Relaxed crystal structures

CuBe2GaTe4 (I-4), relaxed in r2SCAN:
{"group": "I-4", "cell": {"a": 5.841, "c": 11.646}, "sites": [["Be", "2a", 0, 0, 0], ["Cu", "2b", 0, 0, 0.5], ["Be", "2c", 0, 0.5, 0.25], ["Ga", "2d", 0, 0.5, 0.75], ["Te", "8g", 0.2293, 0.2553, 0.1214]]}

CuSi2BAs4 (I-4), relaxed in r2SCAN:
{"group": "I-4", "cell": {"a": 5.297, "c": 10.625}, "sites": [["Si", "2a", 0, 0, 0], ["Cu", "2b", 0, 0, 0.5], ["Si", "2c", 0, 0.5, 0.25], ["B", "2d", 0, 0.5, 0.75], ["As", "8g", 0.2764, 0.2315, 0.1299]]}

CuBeSi3As5 (P1), relaxed in r2SCAN:
{"group": "P1", "cell": {"a": 6.622, "b": 6.64, "c": 5.426, "alpha": 65.9, "beta": 65.81, "gamma": 80.57}, "sites": [["Cu", "1a", 0, 0, 0], ["Be", "1a", 0.5978, 0.8035, 0.8017], ["Si", "1a", 0.1976, 0.6057, 0.5896], ["Si", "1a", 0.7993, 0.4051, 0.3738], ["Si", "1a", 0.4071, 0.1972, 0.1967], ["As", "1a", 0.3092, 0.9009, 0.1341], ["As", "1a", 0.8918, 0.7121, 0.9305], ["As", "1a", 0.505, 0.5126, 0.7432], ["As", "1a", 0.096, 0.2972, 0.5455], ["As", "1a", 0.6986, 0.0872, 0.3635]]}

CuAlSi2As4 (P-42c), relaxed in r2SCAN:
{"group": "P-42c", "cell": {"a": 5.551, "c": 10.939}, "sites": [["Cu", "2b", 0.5, 0, 0.25], ["Al", "2e", 0, 0, 0], ["Si", "2d", 0, 0.5, 0.25], ["Si", "2f", 0.5, 0.5, 0], ["As", "8n", 0.2533, 0.2543, 0.6292]]}
